Relaxed structures from a DFT study of the ligand transfer F* + Al(CH3)3 → CH3* + AlF(CH3)2, which hands CH3 to a top Al atom (originally bonded to 5 F) on α-AlF3(11-20)

They can include metastable forms and reference structures, such as a clean host or a free molecule. Learned potentials proposed many of the starting structures, and made any amorphous part.

A slab (32 Al and 96 F atoms), relaxed in r2SCAN+rVV10 with the first 20 atoms held:
128
Lattice="11.8504 0 0 4.3882 11.694 0 0 0 27.5" pbc="T T F"
F 0.965 1.328 6.005
F 8.915 1.521 6.021
F 5.028 4.251 6.004
F 12.96 4.435 6.013
F 9.062 7.156 6.022
F 5.164 7.356 6.008
F 13.143 10.1 6.006
F 9.213 10.267 6
F 6.961 2.878 6.901
F 11.018 5.801 6.902
F 15.077 8.724 6.902
F 7.287 11.648 6.902
Al 1.901 1.391 7.354
Al 7.961 1.445 7.357
Al 5.964 4.315 7.354
Al 12.016 4.366 7.356
Al 10.017 7.234 7.358
Al 4.225 7.288 7.354
Al 8.283 10.21 7.353
Al 14.081 10.161 7.354
F 12.882 2.877 7.973
F 5.094 5.802 7.972
F 9.154 8.725 7.973
F 13.212 11.648 7.974
F 6.494 0.763 8.127
F 3.365 2.068 8.13
F 10.551 3.69 8.133
F 7.427 4.993 8.131
F 2.761 6.608 8.129
F 11.483 7.913 8.131
F 6.82 9.534 8.131
F 15.545 10.841 8.128
F 1.314 0.501 8.757
F 8.543 2.333 8.762
F 5.372 3.424 8.755
F 12.601 5.255 8.759
F 9.437 6.347 8.764
F 4.814 8.178 8.757
F 13.491 9.27 8.756
F 8.873 11.102 8.753
F 10.856 1.419 9.236
F 3.061 4.337 9.236
F 7.126 7.266 9.237
F 11.181 10.184 9.235
Al 3.949 2.849 9.665
Al 9.969 2.908 9.668
Al 8.01 5.775 9.668
Al 14.027 5.827 9.665
Al 12.067 8.695 9.666
Al 6.237 8.754 9.667
Al 16.128 11.623 9.665
Al 10.297 11.675 9.663
F 4.93 1.415 10.12
F 8.987 4.34 10.127
F 13.05 7.263 10.123
F 5.256 10.187 10.122
F 7.318 0.605 10.568
F 2.546 2.223 10.579
F 11.373 3.533 10.581
F 6.599 5.151 10.57
F 3.587 6.451 10.569
F 10.665 8.07 10.581
F 7.641 9.38 10.58
F 14.718 10.998 10.568
F 0.514 0.764 11.153
F 9.348 2.069 11.154
F 4.572 3.686 11.152
F 13.404 4.992 11.154
F 8.632 6.611 11.156
F 5.615 7.916 11.153
F 12.69 9.533 11.152
F 9.672 10.839 11.151
F 6.959 2.878 11.595
F 11.018 5.802 11.616
F 15.078 8.725 11.594
F 7.287 11.648 11.613
Al 1.919 1.388 12.068
Al 7.937 1.443 12.055
Al 5.98 4.312 12.056
Al 11.999 4.368 12.069
Al 10.038 7.235 12.07
Al 4.206 7.29 12.056
Al 8.268 10.215 12.068
Al 14.099 10.159 12.055
F 12.885 2.878 12.495
F 5.092 5.801 12.489
F 9.153 8.726 12.495
F 13.212 11.648 12.488
F 6.508 0.87 12.954
F 3.34 1.962 12.981
F 10.578 3.793 12.983
F 7.408 4.885 12.957
F 2.777 6.717 12.956
F 11.459 7.809 12.984
F 6.847 9.64 12.982
F 15.528 10.732 12.955
F 1.329 0.608 13.602
F 8.514 2.224 13.593
F 5.402 3.53 13.593
F 12.589 5.148 13.604
F 9.448 6.456 13.605
F 4.783 8.073 13.593
F 13.522 9.377 13.592
F 8.858 10.996 13.602
F 10.851 1.416 13.753
F 3.067 4.34 13.755
F 7.118 7.262 13.753
F 11.186 10.187 13.753
Al 3.942 2.857 14.376
Al 9.974 2.897 14.376
Al 2.207 5.833 14.368
Al 7.98 5.771 14.368
Al 6.243 8.745 14.376
Al 12.063 8.706 14.377
Al 16.099 11.617 14.366
Al 10.327 11.68 14.366
F 4.935 1.416 14.826
F 8.983 4.339 14.825
F 13.054 7.263 14.826
F 5.252 10.188 14.825
F 6.907 0.079 15.691
F 3.024 2.812 15.738
F 10.889 2.938 15.741
F 7.017 5.682 15.697
F 3.174 5.924 15.694
F 11.15 8.667 15.743
F 7.158 8.786 15.74
F 15.131 11.525 15.692

A slab (33 Al, 3 C, 96 F and 9 H atoms), relaxed in r2SCAN+rVV10 with the first 20 atoms held:
141
Lattice="11.8504 0 0 4.3882 11.694 0 0 0 27.5" pbc="T T F"
F 0.965 1.328 6.005
F 8.915 1.521 6.021
F 5.028 4.251 6.004
F 12.96 4.435 6.013
F 9.062 7.156 6.022
F 5.164 7.356 6.008
F 13.143 10.1 6.006
F 9.213 10.267 6
F 6.961 2.878 6.901
F 11.018 5.801 6.902
F 15.077 8.724 6.902
F 7.287 11.648 6.902
Al 1.901 1.391 7.354
Al 7.961 1.445 7.357
Al 5.964 4.315 7.354
Al 12.016 4.366 7.356
Al 10.017 7.234 7.358
Al 4.225 7.288 7.354
Al 8.283 10.21 7.353
Al 14.081 10.161 7.354
F 12.882 2.876 7.974
F 5.093 5.802 7.972
F 9.156 8.726 7.972
F 13.211 11.648 7.973
F 6.495 0.764 8.129
F 3.37 2.069 8.112
F 10.553 3.691 8.137
F 7.424 4.991 8.139
F 2.758 6.614 8.123
F 11.482 7.914 8.133
F 15.543 10.84 8.137
F 6.826 9.533 8.152
F 5.378 3.419 8.749
F 1.318 0.497 8.755
F 8.547 2.332 8.765
F 12.598 5.261 8.752
F 9.43 6.35 8.767
F 4.808 8.18 8.758
F 13.493 9.272 8.758
F 8.873 11.1 8.756
F 10.857 1.418 9.242
F 3.063 4.34 9.2
F 11.182 10.186 9.235
F 7.116 7.259 9.252
Al 3.946 2.852 9.646
Al 9.974 2.91 9.672
Al 8.005 5.772 9.676
Al 14.029 5.827 9.652
Al 6.223 8.743 9.686
Al 12.071 8.698 9.666
Al 16.136 11.626 9.672
Al 10.295 11.676 9.662
F 4.928 1.417 10.116
F 8.99 4.341 10.131
F 13.049 7.263 10.12
F 5.256 10.187 10.135
F 7.314 0.601 10.577
F 2.54 2.225 10.55
F 11.376 3.529 10.593
F 6.603 5.147 10.59
F 3.575 6.442 10.578
F 10.667 8.079 10.585
F 7.632 9.36 10.603
F 14.729 10.995 10.58
F 4.557 3.703 11.12
F 13.419 4.976 11.121
F 0.529 0.779 11.15
F 9.35 2.072 11.159
F 8.633 6.612 11.164
F 5.576 7.903 11.162
F 12.688 9.542 11.155
F 9.675 10.837 11.153
F 6.959 2.872 11.584
F 11.019 5.804 11.591
F 15.043 8.703 11.628
F 7.298 11.644 11.607
Al 1.949 1.407 12.059
Al 7.937 1.447 12.053
Al 5.953 4.287 12.06
Al 12.028 4.389 12.064
Al 10.048 7.233 12.063
Al 4.161 7.255 12.088
Al 8.273 10.212 12.067
Al 14.101 10.164 12.06
F 12.917 2.9 12.502
F 5.082 5.78 12.512
F 9.171 8.726 12.504
F 13.216 11.658 12.491
F 3.391 1.995 12.925
F 6.523 0.878 12.985
F 10.609 3.821 13.002
F 7.375 4.861 12.989
F 2.768 6.649 13.015
F 11.476 7.787 12.995
F 6.874 9.638 13.017
F 15.522 10.744 12.975
F 5.365 3.441 13.538
F 12.626 5.219 13.54
F 1.351 0.598 13.564
F 8.527 2.233 13.592
F 9.45 6.449 13.599
F 4.777 8.097 13.573
F 13.513 9.412 13.605
F 8.863 10.997 13.605
F 11.184 10.181 13.741
F 10.874 1.44 13.755
F 7.121 7.261 13.762
F 3.138 4.359 14.027
Al 9.986 2.908 14.364
Al 7.98 5.773 14.359
Al 6.218 8.737 14.377
Al 12.06 8.714 14.367
Al 16.137 11.644 14.359
Al 10.331 11.663 14.371
Al 3.902 2.777 14.454
Al 14.032 5.827 14.554
F 8.984 4.344 14.829
F 5.267 10.204 14.824
F 4.944 1.377 14.885
F 13.123 7.358 14.888
F 2.614 2.302 15.409
F 3.696 6.456 15.381
F 6.881 0.002 15.726
H 5.242 3.841 15.712
F 7.057 5.7 15.727
F 11.103 8.627 15.708
F 15.222 11.599 15.729
F 10.862 2.954 15.761
H 12.698 4.357 15.774
F 7 8.676 15.825
C 13.374 4.994 16.358
C 4.725 3.918 16.685
Al 3.523 5.464 16.891
H 12.743 5.698 16.904
H 4.316 2.952 16.991
H 1.817 4.207 17.074
H 5.602 4.083 17.319
H 14.579 7.356 18.42
C 3.503 6.585 18.462
H 4.462 7.097 18.581
H 3.337 6.012 19.378

A slab (33 Al, 3 C, 96 F and 9 H atoms), relaxed in r2SCAN+rVV10 with the first 20 atoms held:
141
Lattice="11.8504 0 0 4.3882 11.694 0 0 0 27.5" pbc="T T F"
F 0.965 1.328 6.005
F 8.915 1.521 6.021
F 5.028 4.251 6.004
F 12.96 4.435 6.013
F 9.062 7.156 6.022
F 5.164 7.356 6.008
F 13.143 10.1 6.006
F 9.213 10.267 6
F 6.961 2.878 6.901
F 11.018 5.801 6.902
F 15.077 8.724 6.902
F 7.287 11.648 6.902
Al 1.901 1.391 7.354
Al 7.961 1.445 7.357
Al 5.964 4.315 7.354
Al 12.016 4.366 7.356
Al 10.017 7.234 7.358
Al 4.225 7.288 7.354
Al 8.283 10.21 7.353
Al 14.081 10.161 7.354
F 12.881 2.877 7.974
F 5.096 5.801 7.972
F 9.155 8.725 7.972
F 13.21 11.649 7.974
F 6.492 0.762 8.124
F 3.362 2.061 8.144
F 10.553 3.696 8.143
F 7.426 4.993 8.135
F 2.762 6.608 8.123
F 11.482 7.913 8.138
F 15.545 10.843 8.122
F 6.825 9.535 8.15
F 1.311 0.498 8.75
F 12.607 5.259 8.748
F 8.537 2.334 8.768
F 5.379 3.421 8.758
F 9.435 6.349 8.766
F 4.806 8.18 8.758
F 13.498 9.268 8.754
F 8.872 11.102 8.754
F 10.843 1.42 9.225
F 3.078 4.337 9.222
F 7.117 7.264 9.245
F 11.186 10.184 9.232
Al 3.954 2.85 9.671
Al 9.966 2.909 9.668
Al 8.009 5.78 9.669
Al 14.036 5.827 9.657
Al 6.219 8.746 9.687
Al 12.081 8.701 9.673
Al 16.124 11.624 9.658
Al 10.295 11.668 9.658
F 4.938 1.414 10.124
F 8.984 4.341 10.13
F 13.05 7.258 10.124
F 5.251 10.192 10.129
F 7.321 0.605 10.558
F 2.564 2.238 10.617
F 11.358 3.515 10.612
F 6.604 5.152 10.58
F 3.579 6.445 10.58
F 10.67 8.08 10.582
F 7.626 9.369 10.6
F 14.721 11.003 10.567
F 0.513 0.799 11.116
F 13.409 4.954 11.104
F 12.708 9.551 11.149
F 9.673 10.831 11.149
F 9.351 2.077 11.169
F 4.58 3.679 11.163
F 8.628 6.618 11.159
F 5.584 7.902 11.164
F 6.973 2.885 11.609
F 10.981 5.78 11.584
F 15.075 8.724 11.612
F 7.31 11.66 11.606
Al 7.934 1.431 12.036
Al 1.905 1.374 12.074
Al 5.982 4.322 12.058
Al 12.02 4.389 12.058
Al 10.05 7.24 12.057
Al 4.162 7.27 12.1
Al 8.263 10.212 12.07
Al 14.129 10.172 12.076
F 12.878 2.878 12.525
F 5.088 5.79 12.507
F 9.154 8.722 12.497
F 13.227 11.665 12.494
F 6.523 0.855 12.951
F 7.394 4.903 12.993
F 2.764 6.66 12.991
F 11.48 7.784 12.974
F 6.836 9.671 13.005
F 15.545 10.803 12.952
F 3.291 1.928 13.082
F 10.629 3.814 13.083
F 1.269 0.516 13.514
F 12.618 5.267 13.474
F 8.506 2.221 13.599
F 5.429 3.511 13.593
F 9.453 6.471 13.603
F 4.771 8.105 13.59
F 13.533 9.356 13.571
F 8.877 10.973 13.603
F 7.086 7.279 13.735
F 11.221 10.173 13.729
F 3.057 4.272 13.872
F 10.897 1.518 14.022
Al 4.01 2.837 14.412
Al 9.892 2.935 14.397
Al 7.974 5.847 14.363
Al 12.088 8.686 14.363
Al 6.219 8.759 14.38
Al 10.358 11.634 14.353
Al 2.211 5.802 14.534
Al 16.07 11.584 14.497
F 4.981 1.372 14.812
F 8.948 4.37 14.822
F 13.093 7.303 14.9
F 5.219 10.164 14.918
H 13.144 3.989 15.256
H 1.06 1.443 15.416
F 3.549 6.216 15.449
F 14.707 11.173 15.38
F 6.901 0.015 15.711
F 11.076 8.609 15.668
F 7.191 8.82 15.709
F 7.191 5.842 15.806
F 3.369 2.866 15.936
F 10.519 2.98 16.003
H 12.205 5.344 16.099
C 12.955 4.558 16.164
C 0.767 1.209 16.444
H 11.693 0.627 16.559
H 1.995 4.798 16.741
H 1.59 0.673 16.91
Al 12.073 3.004 17.121
C 11.458 3.27 18.936
H 10.888 4.197 19.044
H 10.818 2.452 19.277
H 12.294 3.331 19.639

A slab (33 Al, 3 C, 96 F and 9 H atoms), relaxed in r2SCAN+rVV10 with the first 20 atoms held:
141
Lattice="11.8504 0 0 4.3882 11.694 0 0 0 27.5" pbc="T T F"
F 0.965 1.328 6.005
F 8.915 1.521 6.021
F 5.028 4.251 6.004
F 12.96 4.435 6.013
F 9.062 7.156 6.022
F 5.164 7.356 6.008
F 13.143 10.1 6.006
F 9.213 10.267 6
F 6.961 2.878 6.901
F 11.018 5.801 6.902
F 15.077 8.724 6.902
F 7.287 11.648 6.902
Al 1.901 1.391 7.354
Al 7.961 1.445 7.357
Al 5.964 4.315 7.354
Al 12.016 4.366 7.356
Al 10.017 7.234 7.358
Al 4.225 7.288 7.354
Al 8.283 10.21 7.353
Al 14.081 10.161 7.354
F 12.883 2.878 7.974
F 5.096 5.801 7.972
F 9.153 8.725 7.972
F 13.21 11.648 7.974
F 6.495 0.763 8.132
F 3.364 2.061 8.14
F 10.554 3.697 8.146
F 7.43 4.996 8.125
F 2.761 6.606 8.123
F 11.479 7.912 8.15
F 6.822 9.535 8.141
F 15.544 10.841 8.123
F 1.309 0.498 8.747
F 8.537 2.336 8.766
F 5.379 3.423 8.76
F 12.604 5.258 8.752
F 9.44 6.348 8.766
F 4.807 8.18 8.756
F 13.497 9.269 8.756
F 8.875 11.1 8.756
F 10.839 1.419 9.222
F 3.073 4.335 9.224
F 7.122 7.266 9.234
F 11.188 10.184 9.244
Al 3.952 2.847 9.665
Al 9.965 2.908 9.672
Al 8.012 5.782 9.661
Al 14.031 5.825 9.658
Al 6.223 8.748 9.676
Al 12.085 8.702 9.685
Al 16.12 11.623 9.657
Al 10.297 11.669 9.665
F 4.934 1.414 10.124
F 8.98 4.342 10.13
F 13.054 7.258 10.129
F 5.255 10.192 10.125
F 7.314 0.602 10.578
F 2.562 2.239 10.612
F 11.356 3.518 10.615
F 6.594 5.152 10.554
F 3.584 6.444 10.568
F 10.678 8.081 10.601
F 7.632 9.369 10.587
F 14.727 11.005 10.58
F 0.51 0.803 11.103
F 13.405 4.958 11.116
F 9.342 2.075 11.164
F 4.569 3.678 11.165
F 8.63 6.62 11.153
F 5.596 7.898 11.152
F 12.72 9.546 11.163
F 9.674 10.832 11.156
F 6.948 2.871 11.602
F 10.996 5.79 11.604
F 15.079 8.724 11.612
F 7.324 11.669 11.589
Al 5.986 4.324 12.031
Al 1.898 1.368 12.058
Al 7.937 1.434 12.054
Al 12.013 4.382 12.073
Al 10.042 7.237 12.071
Al 4.174 7.275 12.077
Al 8.257 10.21 12.06
Al 14.142 10.179 12.098
F 12.89 2.878 12.525
F 5.08 5.783 12.493
F 9.153 8.729 12.5
F 13.217 11.659 12.506
F 7.401 4.9 12.94
F 6.522 0.858 12.987
F 2.76 6.647 12.956
F 11.469 7.779 13.005
F 6.832 9.666 12.988
F 15.541 10.788 12.99
F 3.289 1.944 13.084
F 10.625 3.827 13.077
F 1.299 0.49 13.475
F 12.647 5.24 13.512
F 8.49 2.243 13.592
F 5.42 3.532 13.594
F 9.43 6.474 13.605
F 4.77 8.09 13.572
F 13.535 9.345 13.591
F 8.857 10.98 13.605
F 7.09 7.277 13.729
F 11.222 10.175 13.729
F 10.862 1.482 13.869
F 3.029 4.244 14.015
Al 7.946 5.81 14.348
Al 4.032 2.826 14.393
Al 9.91 2.919 14.409
Al 12.085 8.693 14.379
Al 6.212 8.757 14.368
Al 10.337 11.608 14.359
Al 2.23 5.865 14.502
Al 16.095 11.646 14.528
F 4.97 1.386 14.822
F 8.934 4.379 14.813
F 13.079 7.286 14.919
F 5.211 10.148 14.897
H 0.771 1.757 15.267
H 12.887 4.282 15.398
F 3.59 6.281 15.387
F 14.761 11.243 15.454
F 6.995 5.718 15.691
F 11.108 8.642 15.706
F 7.194 8.813 15.695
F 11.135 11.623 15.795
F 10.579 2.907 15.922
F 3.415 2.795 16.003
H 1.73 0.407 16.093
C 0.983 1.194 16.174
C 13.146 4.541 16.428
H 2.202 5.145 16.562
H 11.951 0.942 16.759
H 12.294 5.055 16.867
Al 1.862 2.756 17.12
C 2.504 2.506 18.929
H 3.098 1.593 19.027
H 3.13 3.339 19.259
H 1.681 2.425 19.645

A slab (32 Al, 1 C, 95 F and 3 H atoms), relaxed in r2SCAN+rVV10 with the first 20 atoms held:
131
Lattice="11.8504 0 0 4.3882 11.694 0 0 0 27.5" pbc="T T F"
F 0.965 1.328 6.005
F 8.915 1.521 6.021
F 5.028 4.251 6.004
F 12.96 4.435 6.013
F 9.062 7.156 6.022
F 5.164 7.356 6.008
F 13.143 10.1 6.006
F 9.213 10.267 6
F 6.961 2.878 6.901
F 11.018 5.801 6.902
F 15.077 8.724 6.902
F 7.287 11.648 6.902
Al 1.901 1.391 7.354
Al 7.961 1.445 7.357
Al 5.964 4.315 7.354
Al 12.016 4.366 7.356
Al 10.017 7.234 7.358
Al 4.225 7.288 7.354
Al 8.283 10.21 7.353
Al 14.081 10.161 7.354
F 12.882 2.877 7.973
F 5.094 5.801 7.972
F 9.153 8.725 7.973
F 13.212 11.648 7.974
F 6.493 0.763 8.123
F 3.366 2.07 8.126
F 10.554 3.691 8.137
F 7.429 4.995 8.124
F 2.763 6.611 8.136
F 11.484 7.915 8.125
F 6.82 9.534 8.135
F 15.544 10.841 8.13
F 1.314 0.5 8.757
F 8.548 2.333 8.762
F 5.374 3.424 8.754
F 12.603 5.255 8.759
F 9.435 6.347 8.763
F 4.809 8.178 8.76
F 13.492 9.27 8.755
F 8.873 11.103 8.753
F 10.856 1.419 9.239
F 3.063 4.34 9.236
F 7.119 7.264 9.237
F 11.181 10.185 9.23
Al 3.949 2.85 9.662
Al 9.974 2.911 9.672
Al 8.006 5.773 9.662
Al 14.026 5.828 9.67
Al 6.231 8.75 9.671
Al 12.066 8.696 9.663
Al 16.128 11.622 9.665
Al 10.299 11.676 9.658
F 4.931 1.416 10.118
F 8.986 4.341 10.125
F 13.046 7.263 10.123
F 5.255 10.187 10.125
F 7.322 0.604 10.563
F 2.544 2.222 10.571
F 11.374 3.532 10.594
F 6.592 5.149 10.558
F 3.577 6.449 10.589
F 10.656 8.067 10.564
F 7.639 9.373 10.579
F 14.723 10.991 10.575
F 12.69 9.537 11.149
F 9.674 10.84 11.147
F 0.512 0.765 11.154
F 9.352 2.072 11.156
F 4.57 3.685 11.15
F 13.405 4.992 11.155
F 8.626 6.611 11.151
F 5.601 7.917 11.161
F 6.963 2.878 11.576
F 11.015 5.795 11.613
F 15.068 8.717 11.624
F 7.283 11.642 11.6
Al 7.939 1.448 12.048
Al 5.982 4.308 12.047
Al 1.921 1.387 12.059
Al 12.011 4.375 12.085
Al 10.035 7.232 12.055
Al 4.196 7.279 12.08
Al 8.27 10.214 12.058
Al 14.095 10.16 12.063
F 12.895 2.877 12.498
F 5.106 5.798 12.496
F 9.153 8.725 12.487
F 13.215 11.657 12.486
F 6.509 0.881 12.947
F 7.423 4.883 12.93
F 11.46 7.816 12.945
F 3.357 1.944 12.963
F 10.59 3.797 13.004
F 2.796 6.705 13.016
F 6.853 9.645 12.983
F 15.522 10.736 12.972
F 1.336 0.61 13.597
F 8.515 2.234 13.589
F 5.423 3.514 13.583
F 12.607 5.151 13.609
F 9.452 6.452 13.595
F 4.795 8.065 13.614
F 13.506 9.398 13.599
F 8.853 10.997 13.595
F 7.141 7.275 13.745
F 11.184 10.2 13.703
F 10.853 1.42 13.773
F 3.101 4.326 13.766
Al 7.973 5.768 14.345
Al 12.027 8.712 14.349
Al 10.33 11.675 14.349
Al 3.949 2.841 14.355
Al 9.969 2.903 14.385
Al 6.255 8.749 14.373
Al 16.113 11.624 14.373
Al 2.211 5.826 14.462
F 4.953 1.411 14.821
F 8.974 4.351 14.831
F 13.011 7.304 14.822
F 5.271 10.193 14.824
F 6.939 5.64 15.626
F 6.906 0.039 15.681
F 3.036 2.755 15.724
F 11.03 8.663 15.66
F 15.192 11.544 15.732
F 10.844 2.934 15.776
F 7.128 8.751 15.766
H 4.219 5.596 16.025
C 3.159 5.852 16.141
H 3.108 6.829 16.625
H 2.752 5.121 16.844
